Relaxed structures from a DFT study of Mn on Hf's site in HfZrO4 (Pc)

They can include metastable forms and reference structures, such as a clean host or a free molecule. Learned potentials proposed many of the starting structures, and made any amorphous part.

A periodic cell (Hf23MnO96Zr24, net moment 3 μB), relaxed in HSE06:
144
Lattice="-5.2703 -10.0914 5.0721 -5.2277 5.0457 -10.1443 5.2845 -5.0457 -10.1443" pbc="T T T"
Zr -0.103 -1.182 -17.754
O -1.46 -4.874 -16.465
O -1.376 0.196 -16.477
O -0.693 -2.197 -15.967
Hf -2.436 -6.22 -15.206
Hf 0.205 -3.879 -15.234
Hf -2.407 -1.179 -15.225
O -3.784 -0.18 -13.962
O -3.786 -5.212 -13.938
O -1.137 -4.882 -13.945
O -1.152 0.166 -13.945
O -4.519 -7.893 -13.417
O -1.888 -7.226 -13.41
O -4.515 -2.867 -13.405
O 0.747 -2.918 -13.398
O -1.878 -2.188 -13.421
Zr -2.751 -8.899 -12.666
Zr -5.384 -6.221 -12.667
Zr -0.113 -6.239 -12.685
Zr -2.743 -3.86 -12.666
Zr 2.507 -3.917 -12.735
Zr -0.108 -1.205 -12.675
Zr -2.733 1.181 -12.676
O -4.019 -10.257 -11.402
O -1.381 -9.912 -11.402
O -4.012 -5.224 -11.386
O 1.257 -5.235 -11.45
O -1.373 -4.858 -11.398
O 3.887 -4.864 -11.431
O -3.998 -0.181 -11.423
O -1.37 0.188 -11.395
O -3.321 -7.891 -10.859
O -5.957 -7.239 -10.873
O -0.694 -7.229 -10.867
O 1.936 -2.867 -10.877
O -3.317 -2.846 -10.866
O -5.946 -2.194 -10.855
O -0.687 -2.189 -10.875
O -3.319 2.207 -10.898
Hf 2.835 -6.219 -10.15
Hf -2.43 -11.266 -10.145
Hf -5.058 -8.909 -10.135
Hf 0.193 -8.914 -10.139
Hf -2.427 -6.207 -10.127
Hf -5.044 -3.864 -10.115
Hf 0.208 -3.866 -10.149
Hf -2.421 -1.165 -10.145
Hf -5.041 1.171 -10.145
O -3.804 -10.283 -8.869
O -1.18 -9.92 -8.87
O 1.449 -5.215 -8.9
O -6.416 -4.87 -8.867
O -1.177 -4.852 -8.865
O 4.082 -4.867 -8.889
O -3.797 -0.174 -8.919
O -6.44 0.195 -8.877
O -3.787 -5.205 -8.844
O -1.172 0.195 -8.848
O -1.894 -12.313 -8.368
O -1.895 -2.171 -8.35
O -4.525 2.223 -8.402
O -4.534 -7.902 -8.337
O 0.709 -7.906 -8.343
O -7.143 -7.224 -8.341
O -1.906 -7.219 -8.335
O 3.342 -7.214 -8.347
O -4.523 -2.856 -8.308
O 0.698 -2.861 -8.315
O -7.186 -2.184 -8.344
Zr -0.147 -11.282 -7.596
Zr -2.772 -8.903 -7.601
Zr 2.476 -8.901 -7.602
Zr -5.377 -6.206 -7.574
Zr -0.142 -6.222 -7.607
Zr -8.011 -3.866 -7.596
Zr 2.479 -3.856 -7.606
Zr -2.748 -3.807 -7.566
Zr -5.408 -1.158 -7.6
Zr -0.179 -1.168 -7.569
Zr -2.794 1.157 -7.56
O -4.214 0.01 -6.487
O -4.027 -10.268 -6.327
O 1.189 -10.267 -6.323
O -1.419 -9.908 -6.327
O -9.278 -5.227 -6.319
O 1.236 -5.229 -6.342
O -4.01 -5.122 -6.299
O -6.653 -4.859 -6.326
O -1.384 -4.832 -6.311
O -1.517 0.072 -6.28
O -0.714 -12.276 -5.791
O -3.35 -7.867 -5.811
O 1.901 -7.89 -5.798
O -5.951 -7.224 -5.787
O -0.716 -7.225 -5.797
O -8.601 -2.846 -5.811
O 1.891 -2.839 -5.798
O -5.964 -2.175 -5.789
O -3.355 2.234 -5.802
O -3.243 -2.661 -5.697
O -0.723 -2.148 -5.665
Hf 0.185 -13.952 -5.069
Hf -2.455 -11.278 -5.067
Hf -5.068 -8.916 -5.06
Hf 0.173 -8.91 -5.065
Hf -7.689 -6.221 -5.052
Hf -2.436 -6.212 -5.058
Hf 0.199 -3.897 -5.047
Hf -5.043 -3.798 -5.029
Mn -2.206 -1.285 -4.873
O -3.701 -0.256 -3.946
O -3.827 -10.272 -3.796
O -1.194 -9.913 -3.798
O -9.065 -5.197 -3.802
O -3.806 -5.227 -3.787
O -1.184 -4.876 -3.786
O -6.429 -4.846 -3.811
O -1.176 0.064 -3.838
O -1.926 -12.269 -3.261
O -4.539 -7.908 -3.271
O -7.179 -7.215 -3.261
O -1.918 -7.233 -3.267
O 0.717 -2.886 -3.255
O -1.926 -2.195 -3.294
O -4.554 -2.897 -3.206
Zr -2.788 -8.911 -2.524
Zr -5.421 -6.233 -2.542
Zr -0.147 -6.242 -2.517
Zr -2.786 -3.897 -2.505
Zr -0.099 -1.201 -2.506
O -4.073 -10.259 -1.253
O -4.043 -5.236 -1.251
O -1.411 -4.878 -1.252
O -1.421 -9.908 -1.248
O -5.994 -7.271 -0.754
O -0.739 -2.21 -0.76
O -3.36 -7.905 -0.716
O -3.348 -2.862 -0.713
Hf -2.449 -11.269 0.013
Hf -5.101 -8.922 0.009
Hf -2.464 -6.228 0.014
O -3.815 -10.278 1.278
O -3.844 -5.231 1.275
O -4.593 -7.943 1.807

A periodic cell (Hf23MnO96Zr24, charge -1, net moment 4 μB), relaxed in HSE06:
144
Lattice="-5.2703 -10.0914 5.0721 -5.2277 5.0457 -10.1443 5.2845 -5.0457 -10.1443" pbc="T T T"
Zr -0.112 -1.187 -17.74
O -1.374 -4.844 -16.458
O -1.373 0.17 -16.47
O -0.676 -2.186 -15.914
Hf -2.413 -6.222 -15.204
Hf 0.21 -3.87 -15.194
Hf -2.421 -1.185 -15.196
O -3.799 -5.208 -13.985
O -1.17 -4.867 -13.931
O -3.784 -0.175 -13.932
O -1.165 0.189 -13.937
O -4.523 -7.916 -13.402
O -1.903 -7.214 -13.386
O -4.518 -2.875 -13.419
O 0.731 -2.871 -13.397
O -1.912 -2.18 -13.373
Zr -2.761 -8.904 -12.675
Zr -0.122 -6.235 -12.669
Zr 2.506 -3.861 -12.665
Zr -0.141 -1.188 -12.665
Zr -2.741 1.204 -12.672
Zr -5.381 -6.195 -12.647
Zr -2.793 -3.904 -12.64
O -3.914 -5.344 -11.472
O -4.011 -10.285 -11.406
O -1.376 -9.911 -11.423
O 1.26 -5.241 -11.394
O 3.881 -4.865 -11.397
O -1.35 -4.842 -11.392
O -4.002 -0.193 -11.391
O -1.393 0.183 -11.398
O -5.946 -7.262 -10.865
O -0.691 -7.228 -10.859
O 1.921 -2.851 -10.878
O -0.718 -2.195 -10.851
O -3.32 2.192 -10.863
O -3.293 -7.948 -10.831
O -3.385 -2.902 -10.783
O -5.917 -2.274 -10.783
Hf 0.203 -8.921 -10.157
Hf -2.45 -6.199 -10.163
Hf -2.432 -11.257 -10.149
Hf -5.051 -8.917 -10.137
Hf 2.834 -6.225 -10.136
Hf 0.201 -3.878 -10.136
Hf -2.439 -1.184 -10.13
Hf -5.054 1.165 -10.132
Mn -4.958 -3.733 -9.968
O -6.405 -4.77 -8.979
O -3.811 -10.273 -8.871
O -1.186 -9.904 -8.896
O 1.452 -5.226 -8.872
O -3.839 -5.132 -8.932
O -1.185 -4.865 -8.87
O 4.087 -4.882 -8.876
O -3.811 -0.18 -8.864
O -6.443 0.197 -8.871
O -1.188 0.181 -8.879
O -1.909 -12.273 -8.353
O -4.537 -7.884 -8.343
O 0.708 -7.92 -8.341
O -7.157 -7.175 -8.333
O -1.936 -7.193 -8.314
O 3.343 -7.223 -8.327
O 0.712 -2.875 -8.331
O -1.909 -2.167 -8.323
O -7.183 -2.134 -8.276
O -4.544 2.169 -8.326
O -4.513 -2.839 -8.097
Zr -5.392 -6.157 -7.677
Zr -0.143 -11.27 -7.622
Zr -2.778 -8.894 -7.606
Zr 2.484 -8.917 -7.615
Zr -0.144 -6.228 -7.602
Zr -8.013 -3.856 -7.63
Zr -2.761 -3.851 -7.586
Zr 2.496 -3.857 -7.598
Zr -5.399 -1.16 -7.565
Zr -0.141 -1.183 -7.603
Zr -2.766 1.188 -7.596
O 1.231 -10.28 -6.354
O -1.398 -9.911 -6.361
O -6.632 -4.843 -6.375
O -4.039 -10.268 -6.334
O -4.005 -5.251 -6.35
O -9.268 -5.224 -6.334
O 1.229 -5.236 -6.321
O -1.383 -4.861 -6.314
O -4.018 -0.183 -6.307
O -1.41 0.184 -6.326
O -0.708 -12.288 -5.822
O -3.322 -7.918 -5.772
O 1.922 -7.899 -5.806
O -5.959 -7.222 -5.819
O -0.707 -7.239 -5.796
O -8.579 -2.861 -5.788
O 1.919 -2.853 -5.801
O -0.7 -2.189 -5.782
O -3.34 2.194 -5.79
O -3.285 -2.894 -5.701
O -5.944 -2.159 -5.722
Hf 0.194 -13.951 -5.059
Hf -2.437 -11.264 -5.075
Hf -5.082 -8.899 -5.076
Hf 0.19 -8.926 -5.089
Hf -7.681 -6.211 -5.09
Hf -2.431 -6.228 -5.062
Hf -5.048 -3.867 -5.08
Hf 0.189 -3.88 -5.059
Hf -2.432 -1.18 -5.048
O -1.191 -9.911 -3.85
O -3.827 -10.286 -3.808
O -9.071 -5.232 -3.807
O -3.816 -5.232 -3.812
O -6.444 -4.864 -3.831
O -1.178 -4.883 -3.781
O -3.817 -0.181 -3.788
O -1.187 0.175 -3.796
O -1.918 -12.303 -3.313
O -4.568 -7.915 -3.271
O -7.185 -7.221 -3.278
O 0.716 -2.864 -3.258
O -1.919 -7.227 -3.24
O -4.551 -2.888 -3.235
O -1.914 -2.178 -3.235
Zr -2.781 -8.931 -2.536
Zr -0.143 -6.276 -2.488
Zr -5.407 -6.225 -2.544
Zr -2.771 -3.882 -2.525
Zr -0.142 -1.181 -2.523
O -1.521 -10.043 -1.385
O -4.088 -10.265 -1.258
O -4.034 -5.238 -1.271
O -1.403 -4.915 -1.242
O -3.351 -7.916 -0.716
O -5.985 -7.234 -0.734
O -3.335 -2.871 -0.711
O -0.716 -2.201 -0.717
Hf -2.453 -11.246 -0.024
Hf -5.096 -8.913 -0.001
Hf -2.434 -6.266 0.025
O -3.842 -5.232 1.249
O -3.83 -10.268 1.262
O -4.563 -7.912 1.8

A periodic cell (Hf23MnO96Zr24, charge -2, net moment 5 μB), relaxed in HSE06:
144
Lattice="-5.2703 -10.0914 5.0721 -5.2277 5.0457 -10.1443 5.2845 -5.0457 -10.1443" pbc="T T T"
Zr -0.126 -1.22 -17.702
O -1.458 -4.966 -16.552
O -1.375 0.239 -16.47
O -0.725 -2.133 -15.98
Hf -2.41 -6.21 -15.211
Mn 0.208 -3.804 -15.154
Hf -2.389 -1.187 -15.222
O -3.824 -5.24 -13.953
O -3.803 -0.176 -13.954
O -1.17 0.189 -13.951
O -1.231 -4.88 -13.939
O -4.529 -7.912 -13.401
O -1.888 -7.242 -13.408
O -4.52 -2.875 -13.409
O -1.908 -2.157 -13.388
O 0.754 -2.862 -13.224
Zr -2.751 -8.909 -12.672
Zr -5.374 -6.222 -12.67
Zr -0.124 -6.185 -12.716
Zr -2.733 -3.881 -12.704
Zr 2.474 -3.873 -12.679
Zr -0.128 -1.196 -12.663
Zr -2.751 1.174 -12.688
O -4.018 -10.247 -11.406
O -1.385 -9.909 -11.403
O -3.995 -5.223 -11.405
O 1.244 -5.241 -11.379
O 3.879 -4.862 -11.401
O -1.368 -4.847 -11.398
O -4.005 -0.187 -11.419
O -1.387 0.195 -11.395
O -3.32 -7.891 -10.857
O -0.692 -7.229 -10.862
O -3.307 -2.857 -10.852
O -5.938 -2.187 -10.878
O -3.318 2.192 -10.888
O -5.934 -7.212 -10.847
O 1.97 -2.889 -10.783
O -0.683 -2.166 -10.818
Hf -5.052 1.174 -10.156
Hf -2.438 -11.282 -10.147
Hf -5.061 -8.914 -10.142
Hf 0.198 -8.909 -10.144
Hf -2.415 -6.215 -10.143
Hf 2.831 -6.218 -10.14
Hf -5.04 -3.855 -10.131
Hf 0.206 -3.865 -10.139
Hf -2.43 -1.169 -10.131
O -3.811 -10.274 -8.878
O -1.177 -9.899 -8.868
O -3.802 -5.224 -8.873
O 1.446 -5.231 -8.868
O -6.425 -4.87 -8.875
O -1.176 -4.862 -8.873
O 4.076 -4.873 -8.869
O -3.819 -0.165 -8.901
O -6.429 0.185 -8.9
O -1.176 0.172 -8.872
O 3.334 -7.231 -8.351
O -7.157 -2.197 -8.364
O -4.532 2.195 -8.382
O -1.905 -12.272 -8.341
O -4.539 -7.919 -8.326
O 0.704 -7.915 -8.337
O -7.164 -7.221 -8.336
O -1.918 -7.217 -8.329
O -4.538 -2.866 -8.318
O 0.708 -2.875 -8.31
O -1.919 -2.169 -8.316
Zr -0.148 -11.277 -7.605
Zr -2.77 -8.915 -7.605
Zr 2.494 -8.922 -7.594
Zr -5.396 -6.229 -7.601
Zr -0.136 -6.228 -7.605
Zr -8.017 -3.852 -7.596
Zr -2.774 -3.853 -7.59
Zr 2.488 -3.863 -7.606
Zr -0.144 -1.177 -7.593
Zr -5.385 -1.142 -7.564
Zr -2.803 1.184 -7.564
O -3.937 -0.272 -6.37
O -4.022 -10.281 -6.322
O 1.189 -10.268 -6.33
O -1.412 -9.91 -6.328
O -9.285 -5.236 -6.332
O -4.026 -5.241 -6.329
O 1.233 -5.228 -6.334
O -6.656 -4.873 -6.329
O -1.394 -4.865 -6.335
O -1.359 0.211 -6.325
O -3.301 2.243 -5.863
O -0.703 -12.279 -5.782
O -3.334 -7.907 -5.788
O 1.907 -7.91 -5.787
O -5.955 -7.239 -5.794
O -0.712 -7.234 -5.796
O -8.596 -2.859 -5.799
O -3.313 -2.896 -5.753
O 1.924 -2.849 -5.786
O -5.959 -2.213 -5.784
O -0.709 -2.182 -5.793
Hf 0.187 -13.974 -5.063
Hf -2.441 -11.274 -5.058
Hf -5.076 -8.924 -5.063
Hf 0.175 -8.918 -5.071
Hf -7.699 -6.231 -5.059
Hf -2.444 -6.219 -5.073
Hf -5.067 -3.872 -5.055
Hf 0.186 -3.864 -5.074
Hf -2.469 -1.144 -5.076
O -3.822 -10.275 -3.798
O -1.202 -9.908 -3.799
O -9.057 -5.209 -3.81
O -3.817 -5.24 -3.798
O -6.44 -4.875 -3.801
O -1.193 -4.869 -3.816
O -1.191 0.179 -3.809
O -3.797 -0.238 -3.747
O -4.544 -7.921 -3.26
O -7.159 -7.234 -3.275
O -1.918 -7.226 -3.271
O 0.709 -2.865 -3.272
O -1.912 -2.19 -3.256
O -1.923 -12.254 -3.236
O -4.561 -2.883 -3.246
Zr -2.777 -8.91 -2.529
Zr -5.409 -6.235 -2.525
Zr -0.146 -6.228 -2.545
Zr -2.787 -3.854 -2.533
Zr -0.161 -1.181 -2.534
O -4.022 -10.277 -1.257
O -1.399 -9.896 -1.256
O -4.036 -5.228 -1.256
O -1.405 -4.866 -1.276
O -3.339 -7.902 -0.727
O -5.944 -7.216 -0.703
O -3.343 -2.864 -0.712
O -0.725 -2.191 -0.734
Hf -2.448 -11.26 0.005
Hf -5.08 -8.916 0.004
Hf -2.445 -6.218 0.005
O -3.827 -10.264 1.268
O -3.833 -5.233 1.27
O -4.565 -7.916 1.814

A periodic cell (Hf23MnO96Zr24, net moment 3 μB), relaxed in DD-r2SCAN (20.5% exact exchange):
144
Lattice="-5.2573 -10.0683 5.0593 -5.2122 5.0342 -10.1186 5.2723 -5.0342 -10.1186" pbc="T T T"
Zr -0.096 -1.181 -17.709
O -1.441 -4.862 -16.422
O -1.359 0.195 -16.434
O -0.683 -2.192 -15.914
Hf -2.425 -6.206 -15.169
Hf 0.209 -3.876 -15.196
Hf -2.396 -1.177 -15.186
O -3.779 -5.211 -13.906
O -1.137 -4.867 -13.912
O -3.779 -0.191 -13.928
O -1.153 0.17 -13.912
O -4.51 -7.89 -13.372
O -1.887 -7.201 -13.365
O -4.507 -2.875 -13.36
O 0.74 -2.927 -13.353
O -1.877 -2.176 -13.376
Zr -0.106 -6.226 -12.655
Zr 2.507 -3.91 -12.7
Zr -2.738 -8.883 -12.635
Zr -5.364 -6.209 -12.636
Zr -2.73 -3.857 -12.635
Zr -0.103 -1.204 -12.643
Zr -2.72 1.173 -12.644
O -3.996 -10.241 -11.372
O -1.365 -9.888 -11.372
O -3.988 -5.219 -11.357
O 1.266 -5.231 -11.418
O 3.889 -4.853 -11.399
O -1.357 -4.847 -11.369
O -3.975 -0.188 -11.392
O -1.354 0.187 -11.366
O -3.303 2.195 -10.858
O -3.305 -7.881 -10.818
O -5.934 -7.222 -10.833
O -0.684 -7.212 -10.827
O 1.938 -2.867 -10.836
O -3.301 -2.848 -10.826
O -5.924 -2.189 -10.814
O -0.678 -2.184 -10.835
Hf -2.42 -11.241 -10.119
Hf -5.042 -8.895 -10.11
Hf 0.196 -8.899 -10.113
Hf -2.417 -6.195 -10.103
Hf 2.83 -6.206 -10.124
Hf -5.028 -3.862 -10.091
Hf 0.21 -3.863 -10.123
Hf -2.412 -1.164 -10.119
Hf -5.025 1.163 -10.119
O 1.441 -5.214 -8.879
O 4.066 -4.852 -8.868
O -3.792 -0.186 -8.896
O -6.426 0.198 -8.856
O -3.799 -10.27 -8.849
O -1.181 -9.893 -8.85
O -3.782 -5.205 -8.825
O -6.404 -4.855 -8.846
O -1.179 -4.836 -8.845
O -1.174 0.197 -8.829
O -4.517 2.203 -8.37
O -1.895 -12.276 -8.335
O -4.527 -7.899 -8.305
O 0.703 -7.902 -8.311
O -7.129 -7.199 -8.309
O -1.905 -7.195 -8.303
O 3.329 -7.191 -8.316
O -4.516 -2.865 -8.278
O 0.692 -2.869 -8.283
O -7.172 -2.17 -8.312
O -1.894 -2.159 -8.32
Zr -0.141 -11.259 -7.577
Zr -2.76 -8.888 -7.582
Zr 2.475 -8.886 -7.584
Zr -5.358 -6.195 -7.555
Zr -0.137 -6.209 -7.587
Zr -7.986 -3.861 -7.577
Zr 2.478 -3.852 -7.587
Zr -5.387 -1.158 -7.581
Zr -2.736 -3.805 -7.55
Zr -0.174 -1.167 -7.549
Zr -2.78 1.149 -7.541
O -4.187 -0.004 -6.461
O -4.006 -10.252 -6.31
O 1.199 -10.25 -6.307
O -1.403 -9.885 -6.31
O -9.241 -5.222 -6.303
O 1.243 -5.223 -6.324
O -3.988 -5.118 -6.283
O -6.623 -4.846 -6.308
O -1.37 -4.821 -6.296
O -1.496 0.079 -6.262
O -0.706 -12.247 -5.763
O -3.335 -7.857 -5.784
O 1.902 -7.879 -5.771
O -5.93 -7.207 -5.759
O -0.707 -7.207 -5.769
O -8.573 -2.846 -5.783
O 1.892 -2.839 -5.77
O -5.944 -2.17 -5.762
O -3.341 2.221 -5.773
O -3.233 -2.662 -5.671
O -0.719 -2.142 -5.636
Hf 0.187 -13.925 -5.056
Hf -2.447 -11.252 -5.054
Hf 0.175 -8.895 -5.052
Hf -5.053 -8.901 -5.047
Hf -7.667 -6.207 -5.039
Hf -2.428 -6.198 -5.046
Hf 0.2 -3.891 -5.035
Hf -5.029 -3.796 -5.018
Mn -2.207 -1.283 -4.854
O -3.698 -0.268 -3.935
O -3.823 -10.26 -3.788
O -1.197 -9.886 -3.791
O -9.046 -5.196 -3.795
O -3.802 -5.226 -3.78
O -1.187 -4.86 -3.78
O -6.417 -4.831 -3.802
O -1.179 0.068 -3.828
O -4.533 -7.905 -3.251
O -1.926 -2.182 -3.276
O -1.926 -12.233 -3.242
O -7.165 -7.191 -3.243
O -1.918 -7.208 -3.248
O -4.547 -2.904 -3.189
O 0.709 -2.894 -3.236
Zr -2.777 -8.895 -2.517
Zr -5.403 -6.221 -2.535
Zr -0.143 -6.229 -2.512
Zr -2.775 -3.894 -2.5
Zr -0.095 -1.199 -2.501
O -4.049 -10.245 -1.248
O -1.405 -9.884 -1.244
O -4.022 -5.231 -1.247
O -1.397 -4.867 -1.248
O -3.346 -7.895 -0.701
O -5.972 -7.252 -0.737
O -3.334 -2.863 -0.7
O -0.733 -2.204 -0.746
Hf -2.441 -11.243 0.013
Hf -5.089 -8.91 0.007
Hf -2.456 -6.216 0.014
O -3.811 -10.265 1.272
O -3.84 -5.23 1.269
O -4.588 -7.941 1.813

A periodic cell (Hf23MnO96Zr24, charge -1, net moment 4 μB), relaxed in DD-r2SCAN (20.5% exact exchange):
144
Lattice="-5.2573 -10.0683 5.0593 -5.2122 5.0342 -10.1186 5.2723 -5.0342 -10.1186" pbc="T T T"
Zr -0.107 -1.18 -17.696
O -1.358 -4.828 -16.417
O -1.357 0.176 -16.427
O -0.667 -2.175 -15.86
Hf -2.404 -6.202 -15.166
Hf 0.212 -3.862 -15.156
Hf -2.412 -1.178 -15.157
O -3.795 -5.203 -13.949
O -1.173 -4.845 -13.899
O -3.78 -0.18 -13.899
O -1.167 0.198 -13.905
O -4.515 -7.907 -13.356
O -4.511 -2.876 -13.377
O 0.725 -2.874 -13.352
O -1.903 -7.184 -13.341
O -1.911 -2.162 -13.329
Zr -2.749 -8.883 -12.643
Zr -5.363 -6.177 -12.616
Zr -0.119 -6.217 -12.637
Zr -2.781 -3.893 -12.608
Zr 2.503 -3.852 -12.633
Zr -0.136 -1.182 -12.634
Zr -2.73 1.201 -12.64
O -3.989 -10.263 -11.376
O -1.361 -9.883 -11.392
O -3.896 -5.33 -11.44
O 1.267 -5.231 -11.365
O -1.337 -4.827 -11.363
O 3.882 -4.847 -11.367
O -3.981 -0.193 -11.362
O -1.377 0.188 -11.368
O -3.278 -7.931 -10.789
O -5.924 -7.238 -10.823
O -0.683 -7.205 -10.818
O 1.923 -2.846 -10.837
O -0.71 -2.185 -10.81
O -3.305 2.185 -10.821
O -3.371 -2.896 -10.744
O -5.898 -2.261 -10.746
Hf -2.424 -11.227 -10.122
Hf -5.036 -8.897 -10.112
Hf 0.205 -8.9 -10.131
Hf -2.44 -6.182 -10.135
Hf 2.829 -6.206 -10.111
Hf 0.203 -3.87 -10.11
Hf -2.431 -1.179 -10.105
Hf -5.039 1.163 -10.106
Mn -4.949 -3.731 -9.946
O -6.395 -4.752 -8.955
O -3.808 -10.256 -8.851
O -1.189 -9.871 -8.875
O 1.444 -5.219 -8.852
O -3.833 -5.127 -8.911
O 4.07 -4.86 -8.855
O -1.186 -4.844 -8.851
O -6.431 0.205 -8.852
O -1.19 0.19 -8.858
O -3.806 -0.187 -8.845
O -1.91 -12.231 -8.32
O -4.531 -7.876 -8.31
O 0.701 -7.911 -8.309
O -1.937 -7.163 -8.281
O 3.329 -7.194 -8.296
O -7.145 -7.146 -8.301
O 0.705 -2.877 -8.299
O -1.91 -2.149 -8.291
O -4.537 2.154 -8.294
O -7.17 -2.117 -8.246
O -4.511 -2.847 -8.066
Zr -5.374 -6.142 -7.655
Zr -0.14 -11.241 -7.602
Zr -2.767 -8.874 -7.587
Zr 2.481 -8.896 -7.596
Zr -0.14 -6.21 -7.583
Zr -7.988 -3.847 -7.611
Zr -2.75 -3.843 -7.568
Zr 2.494 -3.848 -7.578
Zr -0.137 -1.177 -7.584
Zr -2.755 1.185 -7.577
Zr -5.381 -1.156 -7.548
O -6.604 -4.826 -6.356
O 1.239 -10.258 -6.336
O -4.017 -10.247 -6.317
O -1.383 -9.883 -6.342
O -9.233 -5.214 -6.318
O -3.983 -5.242 -6.332
O 1.237 -5.226 -6.304
O -1.369 -4.843 -6.299
O -3.996 -0.185 -6.291
O -1.395 0.189 -6.309
O -0.7 -12.253 -5.792
O 1.922 -7.883 -5.779
O -5.938 -7.2 -5.79
O -0.7 -7.215 -5.768
O -8.551 -2.857 -5.759
O 1.92 -2.848 -5.773
O -0.692 -2.178 -5.753
O -3.326 2.186 -5.762
O -3.308 -7.902 -5.744
O -3.271 -2.89 -5.674
O -5.923 -2.147 -5.694
Hf -2.43 -11.234 -5.062
Hf -5.066 -8.88 -5.061
Hf 0.19 -8.905 -5.076
Hf -7.66 -6.193 -5.075
Hf -5.035 -3.858 -5.068
Hf 0.195 -13.92 -5.046
Hf -2.424 -6.209 -5.05
Hf 0.191 -3.87 -5.046
Hf -2.425 -1.173 -5.036
O -3.823 -10.267 -3.8
O -1.195 -9.877 -3.841
O -9.054 -5.226 -3.8
O -3.813 -5.225 -3.805
O -1.181 -4.861 -3.775
O -6.434 -4.842 -3.822
O -3.814 -0.186 -3.782
O -1.192 0.185 -3.789
O -1.919 -12.26 -3.292
O -7.172 -7.191 -3.258
O -4.562 -7.907 -3.25
O -1.921 -7.196 -3.222
O -4.546 -2.891 -3.216
O 0.708 -2.867 -3.238
O -1.916 -2.159 -3.215
Zr -2.769 -8.908 -2.528
Zr -0.139 -6.257 -2.484
Zr -5.39 -6.208 -2.537
Zr -2.761 -3.872 -2.52
Zr -0.14 -1.174 -2.517
O -1.503 -10.007 -1.373
O -4.065 -10.243 -1.254
O -4.013 -5.229 -1.266
O -1.389 -4.895 -1.239
O -3.339 -7.899 -0.7
O -5.964 -7.211 -0.718
O -3.321 -2.867 -0.696
O -0.71 -2.189 -0.702
Hf -2.444 -11.215 -0.023
Hf -5.082 -8.893 0
Hf -2.428 -6.245 0.023
O -3.839 -5.226 1.244
O -3.827 -10.25 1.256
O -4.559 -7.904 1.808
